Relaxed surfaces of CeRbSnSe4 (P4/nbm)

Miller indices refer to the conventional cell with roughly a = 7.3 Å, c = 8.1 Å. A slab's termination, or an adsorbate's site, needn't be the most stable one. Unless it was free, the lattice is the bulk crystal's, which may come from another functional.

A (101) slab (4 Ce, 4 Rb, 16 Se and 4 Sn atoms, net moment 4 μB), relaxed in r2SCAN with the first 14 atoms held:
28
Lattice="7.4094 0 0 0.0246 11.107 0 0 0 25.4567" pbc="T T F"
Se 6.033 8.934 10.713
Rb 3.692 0.611 11.348
Se 2.316 4.02 11.286
Sn 3.705 6.161 11.346
Ce 7.409 6.164 11.348
Se 2.327 8.306 11.41
Se 6.02 3.396 11.987
Se 5.082 6.462 13.47
Se 1.365 1.552 14.046
Ce 3.692 3.693 14.108
Sn 7.397 3.696 14.111
Rb 7.409 9.246 14.108
Se 1.376 5.838 14.171
Se 5.069 0.923 14.743
Se 5.64 9.462 6.797
Se 1.168 6.712 8.329
Sn 7.387 8.991 8.518
Se 1.829 10.748 8.451
Rb 0.249 2.878 8.573
Ce 3.679 8.411 8.671
Se 5.108 5.775 9.256
Se 5.994 4.082 16.201
Ce 0.014 1.446 16.785
Sn 3.715 0.866 16.938
Rb 3.444 6.979 16.884
Se 1.888 10.217 17.006
Se 2.524 3.145 17.128
Se 5.462 0.395 18.66

A (100) slab (4 Ce, 4 Rb, 16 Se and 4 Sn atoms, net moment 4 μB), relaxed in r2SCAN:
28
Lattice="7.4094 0 0 0 8.2745 0 0 0 29.782" pbc="T T F"
Se 1.83 1.158 7.675
Se 5.492 7.107 7.677
Sn 3.661 8.271 8.939
Rb 7.38 4.132 9.188
Ce 7.366 8.272 9.598
Se 4.918 1.678 10.475
Se 2.405 6.59 10.476
Se 1.329 1.637 11.741
Se 5.998 6.631 11.745
Ce 3.67 8.273 12.838
Rb 3.662 4.134 13.02
Sn 7.373 8.271 13.18
Se 5.892 1.647 14.394
Se 1.438 6.621 14.4
Se 2.181 1.654 15.382
Se 5.136 6.628 15.388
Sn 3.655 0.003 16.602
Rb 7.366 4.14 16.762
Ce 7.358 0.002 16.944
Se 5.03 1.643 18.037
Se 2.289 6.638 18.041
Se 1.214 1.684 19.306
Se 6.11 6.597 19.307
Ce 3.662 0.002 20.184
Rb 3.648 4.143 20.594
Sn 7.367 0.004 20.843
Se 5.536 1.167 22.105
Se 1.789 7.116 22.107

A (112) slab (8 Ce, 8 Rb, 32 Se and 8 Sn atoms, net moment 4 μB), relaxed in r2SCAN:
56
Lattice="10.4959 0 0 0 13.338 0 0 0 28.8795" pbc="T T F"
Se 5.972 6.077 8.198
Se 9.737 6.377 8.419
Rb 2.343 1.381 8.665
Ce 0.412 8.937 8.696
Se 1.664 11.286 8.696
Sn 3.543 7.247 8.826
Se 8.218 9.894 9.107
Se 2.773 4.756 9.322
Sn 7.556 7.512 9.671
Se 7.971 3.655 10.288
Ce 5.257 4.954 11.008
Ce 0.158 5.288 11.02
Se 4.916 7.911 10.995
Rb 4.346 11.222 11.018
Se 1.022 8.156 11.177
Se 4.555 1.891 11.461
Se 0.624 2.105 11.541
Rb 10.143 11.616 11.511
Se 8.076 6.709 12.035
Se 2.721 5.521 12.74
Se 7.914 0.593 12.754
Sn 2.644 2.994 12.781
Sn 8.003 3.152 12.756
Se 2.504 12.854 13.591
Se 5.919 4.037 13.922
Se 9.885 4.117 14.169
Ce 5.305 0.968 14.323
Rb 5.345 7.603 14.411
Rb 10.399 7.797 14.468
Ce 10.438 1.094 14.556
Se 5.859 11.282 14.711
Se 9.825 11.363 14.957
Se 2.744 2.546 15.289
Se 7.83 1.469 16.125
Se 2.527 9.878 16.139
Sn 7.741 12.248 16.124
Sn 2.604 12.406 16.099
Se 7.668 8.691 16.845
Se 4.624 13.295 17.338
Se 0.693 0.171 17.419
Rb 5.601 3.783 17.369
Se 4.226 7.243 17.702
Rb 0.902 4.177 17.861
Se 0.332 7.489 17.884
Ce 5.09 10.112 17.859
Ce 10.487 10.446 17.872
Se 7.773 11.745 18.592
Sn 8.188 7.888 19.209
Se 2.475 10.643 19.558
Se 7.526 5.506 19.773
Sn 1.705 8.153 20.054
Rb 2.905 0.681 20.215
Se 3.584 4.114 20.183
Ce 4.836 6.462 20.184
Se 6.007 9.022 20.461
Se 9.772 9.323 20.682

A (102) slab (6 Ce, 6 Rb, 24 Se and 6 Sn atoms, net moment 6 μB), relaxed in r2SCAN:
42
Lattice="7.4094 0 0 0.0492 16.9724 0 0 0 26.4443" pbc="T T F"
Se 5.389 5.874 7.591
Se 2.452 2.629 7.806
Se 5.953 1.295 8.47
Ce 7.284 3.957 8.839
Sn 3.555 4.682 8.818
Rb 7.416 12.942 8.911
Se 1.643 6.289 9.334
Se 1.409 15.918 9.822
Ce 3.603 1.034 10.306
Se 5.094 15.089 10.324
Rb 4.19 8.169 10.5
Sn 7.261 0.809 10.608
Se 4.878 3.949 10.907
Se 1.271 2.818 11.295
Se 2.339 12.672 11.549
Se 6.065 11.717 11.974
Sn 3.677 14.688 12.397
Rb 0.15 5.909 12.499
Ce 7.407 14.606 12.521
Se 5.822 0.545 12.674
Se 1.517 9.242 13.205
Se 2.225 16.598 13.24
Se 5.28 8.323 13.77
Rb 3.542 2.959 13.946
Ce 3.744 11.233 13.923
Sn 0.065 11.152 14.047
Se 5.086 14.123 14.47
Se 1.403 13.168 14.896
Se 2.422 6.049 15.149
Se 6.224 4.918 15.538
Sn 3.841 8.058 15.836
Rb 6.911 0.698 15.944
Ce 0.09 7.833 16.138
Se 6.057 10.751 16.121
Se 2.333 9.922 16.622
Se 2.049 2.578 17.111
Rb 3.736 12.898 17.533
Sn 0.138 4.185 17.627
Ce 3.818 4.91 17.606
Se 5.149 7.573 17.975
Se 1.24 6.239 18.638
Se 5.713 2.994 18.853
